Relaxed structures from a DFT study of CH2C(N)CHO adsorbed on Cu(111)

They can include metastable forms and reference structures, such as a clean host or a free molecule. Learned potentials proposed many of the starting structures, and made any amorphous part.

A slab (C3Cu64H3NO), relaxed in rev-vdW-DF2 with the first 32 atoms held:
72
Lattice="10.2041 0 0 -5.102 8.837 0 0 0 25" pbc="T T F"
Cu 1.276 0.736 6
Cu 3.826 0.736 6
Cu 6.378 0.736 6
Cu 8.929 0.736 6
Cu 0 2.946 6
Cu 2.551 2.946 6
Cu 5.102 2.946 6
Cu 7.653 2.946 6
Cu -1.276 5.155 6
Cu 1.275 5.155 6
Cu 3.826 5.155 6
Cu 6.378 5.155 6
Cu -2.551 7.364 6
Cu 0 7.364 6
Cu 2.551 7.364 6
Cu 5.102 7.364 6
Cu 0 0 8.083
Cu 2.551 0 8.083
Cu 5.102 0 8.083
Cu 7.653 0 8.083
Cu -1.276 2.209 8.083
Cu 1.275 2.209 8.083
Cu 3.826 2.209 8.083
Cu 6.378 2.209 8.083
Cu -2.551 4.418 8.083
Cu 0 4.418 8.083
Cu 2.551 4.418 8.083
Cu 5.102 4.418 8.083
Cu -3.827 6.628 8.083
Cu -1.276 6.628 8.083
Cu 1.276 6.628 8.083
Cu 3.826 6.628 8.083
Cu 7.626 1.498 10.13
Cu -1.306 3.703 10.131
Cu 6.354 3.701 10.128
Cu -0.03 5.901 10.137
Cu 2.524 5.904 10.147
Cu 5.079 5.903 10.141
Cu -1.31 8.116 10.148
Cu 1.249 8.118 10.141
Cu 3.804 8.116 10.142
Cu -0.014 1.478 10.158
Cu 2.526 1.493 10.172
Cu 5.066 1.485 10.157
Cu 1.271 3.679 10.18
Cu 3.783 3.684 10.183
Cu -2.582 5.936 10.185
Cu -3.841 8.115 10.157
Cu 1.155 0.78 12.234
Cu 3.881 0.79 12.216
Cu 6.372 0.757 12.191
Cu 8.867 0.759 12.195
Cu -0.072 2.981 12.19
Cu 5.108 2.984 12.189
Cu 7.619 2.97 12.21
Cu -1.305 5.166 12.203
Cu 1.237 5.181 12.2
Cu 3.796 5.184 12.2
Cu 6.34 5.162 12.201
Cu 0 7.361 12.176
Cu 2.518 7.384 12.214
Cu 5.035 7.356 12.184
Cu 2.525 2.98 12.348
Cu -2.594 7.321 12.332
N 2.529 0.095 13.406
O 2.534 2.774 14.446
C 2.532 0.369 14.75
C 2.539 1.782 15.181
H -2.583 7.221 15.56
C -2.575 8.292 15.765
H 2.551 1.942 16.279
H -2.572 8.623 16.803

A slab (C3Cu64H3NO), relaxed in rev-vdW-DF2 with the first 32 atoms held:
72
Lattice="10.2041 0 0 -5.102 8.837 0 0 0 25" pbc="T T F"
Cu 1.276 0.736 6
Cu 3.826 0.736 6
Cu 6.378 0.736 6
Cu 8.929 0.736 6
Cu 0 2.946 6
Cu 2.551 2.946 6
Cu 5.102 2.946 6
Cu 7.653 2.946 6
Cu -1.276 5.155 6
Cu 1.275 5.155 6
Cu 3.826 5.155 6
Cu 6.378 5.155 6
Cu -2.551 7.364 6
Cu 0 7.364 6
Cu 2.551 7.364 6
Cu 5.102 7.364 6
Cu 0 0 8.083
Cu 2.551 0 8.083
Cu 5.102 0 8.083
Cu 7.653 0 8.083
Cu -1.276 2.209 8.083
Cu 1.275 2.209 8.083
Cu 3.826 2.209 8.083
Cu 6.378 2.209 8.083
Cu -2.551 4.418 8.083
Cu 0 4.418 8.083
Cu 2.551 4.418 8.083
Cu 5.102 4.418 8.083
Cu -3.827 6.628 8.083
Cu -1.276 6.628 8.083
Cu 1.276 6.628 8.083
Cu 3.826 6.628 8.083
Cu -0.027 1.491 10.139
Cu -1.299 3.706 10.12
Cu 6.352 3.706 10.121
Cu -2.575 5.911 10.132
Cu -0.023 5.917 10.131
Cu -3.851 8.11 10.145
Cu 3.798 8.111 10.145
Cu 2.535 1.485 10.16
Cu 5.074 1.476 10.17
Cu 7.605 1.478 10.171
Cu 1.254 3.69 10.153
Cu 3.782 3.709 10.151
Cu 2.549 5.893 10.181
Cu 5.061 5.897 10.173
Cu -1.303 8.141 10.181
Cu 1.248 8.13 10.178
Cu 5.138 3.031 12.093
Cu 1.194 0.724 12.179
Cu 8.902 0.752 12.203
Cu -0.07 2.968 12.191
Cu 2.397 2.982 12.229
Cu 7.655 2.993 12.16
Cu -1.302 5.18 12.205
Cu 1.226 5.19 12.192
Cu 6.383 5.211 12.192
Cu -2.586 7.373 12.192
Cu -0.029 7.356 12.205
Cu 2.53 7.376 12.211
Cu 5.074 7.397 12.208
Cu 3.797 0.667 12.331
Cu 6.371 0.732 12.334
Cu 3.847 5.217 12.407
N 3.701 2.231 13.419
C 4.519 3.022 14.134
O 6.244 1.329 14.388
C 4.214 4.434 14.355
C 5.78 2.45 14.677
H 3.175 4.633 14.651
H 4.94 4.988 14.96
H 6.308 3.073 15.429

A slab (C3Cu64H3NO), relaxed in rev-vdW-DF2 with the first 32 atoms held:
72
Lattice="10.2041 0 0 -5.102 8.837 0 0 0 25" pbc="T T F"
Cu 1.276 0.736 6
Cu 3.826 0.736 6
Cu 6.378 0.736 6
Cu 8.929 0.736 6
Cu 0 2.946 6
Cu 2.551 2.946 6
Cu 5.102 2.946 6
Cu 7.653 2.946 6
Cu -1.276 5.155 6
Cu 1.275 5.155 6
Cu 3.826 5.155 6
Cu 6.378 5.155 6
Cu -2.551 7.364 6
Cu 0 7.364 6
Cu 2.551 7.364 6
Cu 5.102 7.364 6
Cu 0 0 8.083
Cu 2.551 0 8.083
Cu 5.102 0 8.083
Cu 7.653 0 8.083
Cu -1.276 2.209 8.083
Cu 1.275 2.209 8.083
Cu 3.826 2.209 8.083
Cu 6.378 2.209 8.083
Cu -2.551 4.418 8.083
Cu 0 4.418 8.083
Cu 2.551 4.418 8.083
Cu 5.102 4.418 8.083
Cu -3.827 6.628 8.083
Cu -1.276 6.628 8.083
Cu 1.276 6.628 8.083
Cu 3.826 6.628 8.083
Cu -0.029 1.486 10.135
Cu 2.539 1.484 10.149
Cu -1.305 3.698 10.131
Cu 1.242 3.694 10.132
Cu 3.802 3.7 10.144
Cu 6.354 3.699 10.138
Cu 2.527 5.905 10.143
Cu 5.077 5.908 10.148
Cu -1.303 8.115 10.138
Cu 3.805 8.12 10.136
Cu 5.081 1.48 10.183
Cu 7.596 1.473 10.18
Cu -2.576 5.927 10.177
Cu -0.023 5.918 10.151
Cu -3.827 8.107 10.175
Cu 1.241 8.124 10.179
Cu 8.905 0.749 12.196
Cu 1.204 0.78 12.188
Cu 3.769 0.836 12.232
Cu -0.036 2.966 12.204
Cu 2.507 2.989 12.191
Cu 5.068 3.006 12.186
Cu 7.621 2.977 12.192
Cu -1.312 5.126 12.19
Cu 1.257 5.158 12.194
Cu 3.795 5.178 12.22
Cu 6.334 5.173 12.204
Cu 0.003 7.326 12.225
Cu 2.547 7.364 12.186
Cu 5.066 7.381 12.206
Cu 6.361 0.772 12.352
Cu -2.622 7.346 12.359
N -1.236 8.173 13.441
O 6.198 0.676 14.445
C -0.98 8.308 14.78
C 5.348 0.183 15.194
H -2.68 7.302 15.614
C -1.754 7.844 15.807
H 5.499 0.273 16.289
H -1.453 8.011 16.84

A slab (C3Cu64H3NO), relaxed in rev-vdW-DF2 with the first 32 atoms held:
72
Lattice="10.2041 0 0 -5.102 8.837 0 0 0 25" pbc="T T F"
Cu 1.276 0.736 6
Cu 3.826 0.736 6
Cu 6.378 0.736 6
Cu 8.929 0.736 6
Cu 0 2.946 6
Cu 2.551 2.946 6
Cu 5.102 2.946 6
Cu 7.653 2.946 6
Cu -1.276 5.155 6
Cu 1.275 5.155 6
Cu 3.826 5.155 6
Cu 6.378 5.155 6
Cu -2.551 7.364 6
Cu 0 7.364 6
Cu 2.551 7.364 6
Cu 5.102 7.364 6
Cu 0 0 8.083
Cu 2.551 0 8.083
Cu 5.102 0 8.083
Cu 7.653 0 8.083
Cu -1.276 2.209 8.083
Cu 1.275 2.209 8.083
Cu 3.826 2.209 8.083
Cu 6.378 2.209 8.083
Cu -2.551 4.418 8.083
Cu 0 4.418 8.083
Cu 2.551 4.418 8.083
Cu 5.102 4.418 8.083
Cu -3.827 6.628 8.083
Cu -1.276 6.628 8.083
Cu 1.276 6.628 8.083
Cu 3.826 6.628 8.083
Cu 7.628 1.49 10.147
Cu 6.344 3.704 10.145
Cu 2.521 5.905 10.145
Cu 5.078 5.907 10.137
Cu -3.85 8.117 10.134
Cu -1.307 8.121 10.143
Cu 1.248 8.117 10.146
Cu 3.808 8.112 10.128
Cu -0.036 1.495 10.152
Cu 2.522 1.518 10.178
Cu 5.07 1.493 10.153
Cu -1.301 3.712 10.161
Cu 1.252 3.684 10.168
Cu 3.78 3.69 10.171
Cu -2.547 5.894 10.195
Cu -0.032 5.898 10.156
Cu 1.24 0.734 12.186
Cu 8.869 0.719 12.191
Cu 3.793 0.757 12.215
Cu 6.335 0.754 12.217
Cu -0.104 2.855 12.213
Cu 7.562 2.94 12.183
Cu 5.078 2.966 12.215
Cu 1.297 5.241 12.158
Cu 3.831 5.196 12.192
Cu 6.338 5.182 12.212
Cu -2.598 7.403 12.216
Cu -0.041 7.432 12.19
Cu 2.528 7.407 12.186
Cu 5.073 7.386 12.207
Cu 2.575 2.97 12.38
Cu -1.346 5.233 12.372
N -0.056 4.312 13.47
C 1.055 4.474 14.194
C 2.069 3.441 14.351
H 1.659 2.449 14.588
H 0.373 6.502 14.73
C 1.23 5.797 14.914
H 2.899 3.726 15.005
O 2.167 6.072 15.633
